Relaxed structures from a DFT study of the fcc Rh(111) / Si-terminated fluorite CoSi2(111) junction

They can include metastable forms and reference structures, such as a clean host or a free molecule. Learned potentials proposed many of the starting structures, and made any amorphous part.

The stack (28 Co, 62 Rh and 56 Si atoms), relaxed in r2SCAN under constraints:
146
Lattice="9.8173 0 0 -4.9086 8.502 0 0 0 35" pbc="T T F"
Rh 5.664 0.218 6.5
Rh 3.021 0.872 6.5
Rh 0.378 1.526 6.5
Rh 7.552 2.18 6.5
Rh 4.909 2.834 6.5
Rh 2.266 3.488 6.5
Rh -0.378 4.142 6.5
Rh 6.797 4.796 6.5
Rh 4.153 5.45 6.5
Rh 1.51 6.104 6.5
Rh -1.133 6.758 6.5
Rh -3.776 7.412 6.5
Rh 3.398 8.066 6.5
Rh 1.51 0.436 8.679
Rh 8.685 1.09 8.679
Rh 6.041 1.744 8.679
Rh 3.398 2.398 8.679
Rh 0.755 3.052 8.679
Rh -1.888 3.706 8.679
Rh 5.286 4.36 8.679
Rh 2.643 5.014 8.679
Rh 0 5.668 8.679
Rh -2.643 6.322 8.679
Rh 4.531 6.976 8.679
Rh 1.888 7.63 8.679
Rh -0.755 8.284 8.679
Rh 0.035 0.015 10.82
Rh 7.176 0.648 10.821
Rh 4.528 1.31 10.82
Rh 1.869 1.979 10.838
Rh -0.759 2.611 10.846
Rh 6.413 3.264 10.82
Rh 3.772 3.923 10.824
Rh 1.13 4.576 10.832
Rh -1.513 5.227 10.834
Rh 5.668 5.896 10.823
Rh 3.033 6.54 10.833
Rh 0.384 7.183 10.796
Rh -2.258 7.854 10.817
Rh 5.655 0.159 12.959
Rh 2.993 0.835 13.021
Rh 7.517 2.139 12.996
Rh 4.892 2.812 13.022
Rh 2.222 3.504 13.036
Rh -0.378 4.151 13.027
Rh 6.788 4.794 13.014
Rh 4.153 5.436 13.012
Rh 1.468 6.135 13.027
Rh -1.091 6.775 12.963
Rh -3.739 7.421 13.002
Rh 3.435 8.097 12.997
Rh 0.374 1.541 13.106
Rh 3.325 2.4 15.115
Rh -2.022 3.62 15.094
Rh -2.42 6.369 15.138
Rh 4.677 6.967 15.132
Si 2.375 7.641 15.057
Rh 5.813 1.402 15.185
Rh 2.606 5.172 15.171
Si 3.483 0.075 15.293
Rh 0.743 3.2 15.318
Rh 5.25 4.335 15.296
Rh 8.569 1.083 15.365
Rh 0.317 7.105 15.87
Si -0.552 5.011 16.22
Si 0.56 1.316 16.75
Si 6.639 2.725 16.938
Si 3.371 3.808 16.994
Si 5.936 6.194 16.972
Co -0.925 3.043 17.427
Co 6.06 0.565 17.54
Co 1.777 5.409 17.519
Co -1.712 6.822 17.549
Co 4.407 7.896 17.474
Co 2.601 1.678 17.551
Co 5.366 4.267 17.926
Si 8.09 1.053 18.398
Si 1.175 3.371 18.363
Si -2.261 4.724 18.384
Si 3.822 5.88 18.438
Si 0.419 7.078 18.403
Si -3.227 8.27 18.393
Si 4.671 2.146 18.455
Si -0.972 3.028 19.811
Si 4.543 7.889 19.845
Si 6.019 0.566 19.88
Si 2.514 1.764 19.872
Si 1.769 5.44 19.858
Si -1.7 6.699 19.861
Si 5.289 4.218 20.091
Co 8.108 1.032 20.673
Co 4.601 2.16 20.725
Co 1.113 3.402 20.65
Co -2.364 4.65 20.666
Co 3.866 5.872 20.709
Co 0.392 7.062 20.695
Co -3.168 8.266 20.665
Si 3.859 0.148 21.491
Si 0.387 1.405 21.487
Si 6.721 2.623 21.5
Si 3.185 3.813 21.496
Si -0.275 5.027 21.488
Si 6.001 6.252 21.497
Si 2.486 7.506 21.492
Si 8.101 0.987 22.998
Si 4.595 2.202 22.998
Si 1.089 3.416 22.998
Si -2.417 4.631 22.998
Si 3.894 5.845 22.998
Si 0.387 7.06 22.998
Si -3.119 8.274 22.998
Co 3.894 0.177 23.795
Co 0.387 1.392 23.795
Co 6.699 2.606 23.795
Co 3.192 3.821 23.795
Co -0.314 5.036 23.795
Co 5.997 6.25 23.795
Co 2.491 7.465 23.795
Si 5.997 0.582 24.591
Si 2.491 1.797 24.591
Si -1.015 3.011 24.591
Si 5.296 4.226 24.591
Si 1.79 5.44 24.591
Si -1.716 6.655 24.591
Si 4.595 7.87 24.591
Si 3.894 0.177 26.099
Si 0.387 1.392 26.099
Si 6.699 2.606 26.099
Si 3.192 3.821 26.099
Si -0.314 5.036 26.099
Si 5.997 6.25 26.099
Si 2.491 7.465 26.099
Co 5.997 0.582 26.896
Co 2.491 1.797 26.896
Co -1.015 3.011 26.896
Co 5.296 4.226 26.896
Co 1.79 5.44 26.896
Co -1.716 6.655 26.896
Co 4.595 7.87 26.896
Si 8.101 0.987 27.692
Si 4.595 2.202 27.692
Si 1.089 3.416 27.692
Si -2.417 4.631 27.692
Si 3.894 5.845 27.692
Si 0.387 7.06 27.692
Si -3.119 8.274 27.692

One of the parted halves (65 Rh atoms), relaxed in r2SCAN with the first 26 atoms held:
65
Lattice="9.8173 0 0 -4.9086 8.502 0 0 0 35" pbc="T T F"
Rh 5.664 0.218 6.5
Rh 3.021 0.872 6.5
Rh 0.378 1.526 6.5
Rh 7.552 2.18 6.5
Rh 4.909 2.834 6.5
Rh 2.266 3.488 6.5
Rh -0.378 4.142 6.5
Rh 6.797 4.796 6.5
Rh 4.153 5.45 6.5
Rh 1.51 6.104 6.5
Rh -1.133 6.758 6.5
Rh -3.776 7.412 6.5
Rh 3.398 8.066 6.5
Rh 1.51 0.436 8.679
Rh 8.685 1.09 8.679
Rh 6.041 1.744 8.679
Rh 3.398 2.398 8.679
Rh 0.755 3.052 8.679
Rh -1.888 3.706 8.679
Rh 5.286 4.36 8.679
Rh 2.643 5.014 8.679
Rh 0 5.668 8.679
Rh -2.643 6.322 8.679
Rh 4.531 6.976 8.679
Rh 1.888 7.63 8.679
Rh -0.755 8.284 8.679
Rh -0.001 0.001 10.847
Rh 7.173 0.655 10.847
Rh 4.531 1.309 10.847
Rh 1.887 1.962 10.847
Rh -0.756 2.617 10.847
Rh 6.418 3.271 10.847
Rh 3.775 3.925 10.847
Rh 1.132 4.579 10.847
Rh -1.511 5.232 10.847
Rh 5.662 5.887 10.847
Rh 3.02 6.54 10.847
Rh 0.377 7.195 10.847
Rh -2.266 7.848 10.846
Rh 5.663 0.22 13.021
Rh 3.02 0.874 13.021
Rh 0.378 1.527 13.022
Rh 7.55 2.183 13.022
Rh 4.909 2.836 13.021
Rh 2.265 3.49 13.022
Rh -0.378 4.144 13.021
Rh 6.796 4.798 13.021
Rh 4.153 5.452 13.022
Rh 1.51 6.106 13.022
Rh -1.133 6.76 13.022
Rh -3.777 7.414 13.023
Rh 3.398 8.067 13.022
Rh 1.509 0.44 15.153
Rh 8.684 1.094 15.153
Rh 6.04 1.747 15.153
Rh 3.398 2.402 15.153
Rh 0.754 3.055 15.152
Rh -1.888 3.711 15.153
Rh 5.285 4.363 15.152
Rh 2.642 5.018 15.152
Rh -0.001 5.671 15.152
Rh -2.643 6.326 15.152
Rh 4.531 6.978 15.154
Rh 1.887 7.633 15.153
Rh -0.755 8.288 15.153

One of the parted halves (65 Rh atoms, net moment 15.1 μB), relaxed in r2SCAN with the first 26 atoms held:
65
Lattice="9.8173 0 0 -4.9086 8.502 0 0 0 35" pbc="T T F"
Rh 5.664 0.218 6.5
Rh 3.021 0.872 6.5
Rh 0.378 1.526 6.5
Rh 7.552 2.18 6.5
Rh 4.909 2.834 6.5
Rh 2.266 3.488 6.5
Rh -0.378 4.142 6.5
Rh 6.797 4.796 6.5
Rh 4.153 5.45 6.5
Rh 1.51 6.104 6.5
Rh -1.133 6.758 6.5
Rh -3.776 7.412 6.5
Rh 3.398 8.066 6.5
Rh 1.51 0.436 8.679
Rh 8.685 1.09 8.679
Rh 6.041 1.744 8.679
Rh 3.398 2.398 8.679
Rh 0.755 3.052 8.679
Rh -1.888 3.706 8.679
Rh 5.286 4.36 8.679
Rh 2.643 5.014 8.679
Rh 0 5.668 8.679
Rh -2.643 6.322 8.679
Rh 4.531 6.976 8.679
Rh 1.888 7.63 8.679
Rh -0.755 8.284 8.679
Rh 0 0 10.848
Rh 7.174 0.654 10.848
Rh 4.531 1.309 10.848
Rh 1.888 1.962 10.848
Rh -0.755 2.616 10.848
Rh 6.419 3.27 10.848
Rh 3.776 3.924 10.848
Rh 1.133 4.579 10.848
Rh -1.51 5.232 10.848
Rh 5.664 5.886 10.848
Rh 3.021 6.54 10.848
Rh 0.378 7.195 10.848
Rh -2.265 7.848 10.848
Rh 5.664 0.219 13.021
Rh 3.021 0.874 13.021
Rh 0.377 1.527 13.021
Rh 7.552 2.181 13.021
Rh 4.909 2.835 13.021
Rh 2.266 3.489 13.021
Rh -0.377 4.143 13.021
Rh 6.797 4.797 13.021
Rh 4.154 5.451 13.021
Rh 1.511 6.105 13.021
Rh -1.132 6.759 13.021
Rh -3.775 7.413 13.021
Rh 3.399 8.067 13.021
Rh 1.51 0.44 15.155
Rh 8.685 1.094 15.156
Rh 6.042 1.747 15.156
Rh 3.399 2.402 15.156
Rh 0.755 3.055 15.155
Rh -1.887 3.71 15.156
Rh 5.286 4.363 15.156
Rh 2.644 5.018 15.155
Rh 0 5.671 15.155
Rh -2.643 6.326 15.155
Rh 4.532 6.979 15.156
Rh 1.888 7.634 15.156
Rh -0.755 8.288 15.156

One of the parted halves (28 Co and 56 Si atoms), relaxed in r2SCAN with the first 42 atoms held:
84
Lattice="9.8173 0 0 -4.9086 8.502 0 0 0 35" pbc="T T F"
Si 8.063 1.089 23.035
Si 4.557 2.304 23.035
Si 1.05 3.518 23.035
Si -2.456 4.733 23.035
Si 3.855 5.947 23.035
Si 0.349 7.162 23.035
Si -3.157 8.377 23.035
Co 3.855 0.279 23.832
Co 0.349 1.494 23.832
Co 6.66 2.708 23.832
Co 3.154 3.923 23.832
Co -0.352 5.138 23.832
Co 5.959 6.352 23.832
Co 2.453 7.567 23.832
Si 5.959 0.684 24.629
Si 2.453 1.899 24.629
Si -1.053 3.113 24.629
Si 5.258 4.328 24.629
Si 1.752 5.543 24.629
Si -1.754 6.757 24.629
Si 4.557 7.972 24.629
Si 3.855 0.279 26.136
Si 0.349 1.494 26.136
Si 6.66 2.708 26.136
Si 3.154 3.923 26.136
Si -0.352 5.138 26.136
Si 5.959 6.352 26.136
Si 2.453 7.567 26.136
Co 5.959 0.684 26.933
Co 2.453 1.899 26.933
Co -1.053 3.113 26.933
Co 5.258 4.328 26.933
Co 1.752 5.543 26.933
Co -1.754 6.757 26.933
Co 4.557 7.972 26.933
Si 8.063 1.089 27.73
Si 4.557 2.304 27.73
Si 1.05 3.518 27.73
Si -2.456 4.733 27.73
Si 3.855 5.947 27.73
Si 0.349 7.162 27.73
Si -3.157 8.377 27.73
Si 3.859 0.281 16.948
Si 0.353 1.495 16.948
Si 6.663 2.71 16.947
Si 3.158 3.924 16.948
Si -0.348 5.139 16.948
Si 5.962 6.354 16.948
Si 2.456 7.568 16.948
Co 5.96 0.687 17.637
Co 2.454 1.901 17.637
Co -1.053 3.116 17.637
Co 5.259 4.331 17.636
Co 1.753 5.544 17.637
Co -1.753 6.759 17.636
Co 4.558 7.974 17.636
Si 8.064 1.092 18.431
Si 4.558 2.306 18.431
Si 1.051 3.52 18.431
Si -2.455 4.735 18.431
Si 3.856 5.95 18.431
Si 0.35 7.164 18.43
Si -3.156 8.379 18.431
Si 5.962 0.685 19.934
Si 2.456 1.9 19.934
Si -1.05 3.114 19.934
Si 5.261 4.329 19.933
Si 1.755 5.543 19.933
Si -1.752 6.758 19.933
Si 4.559 7.973 19.933
Co 8.065 1.089 20.736
Co 4.559 2.304 20.736
Co 1.053 3.519 20.736
Co -2.454 4.734 20.736
Co 3.857 5.948 20.736
Co 0.351 7.162 20.736
Co -3.155 8.377 20.736
Si 3.856 0.28 21.52
Si 0.35 1.494 21.52
Si 6.662 2.709 21.52
Si 3.155 3.924 21.52
Si -0.351 5.138 21.52
Si 5.96 6.353 21.52
Si 2.454 7.567 21.52
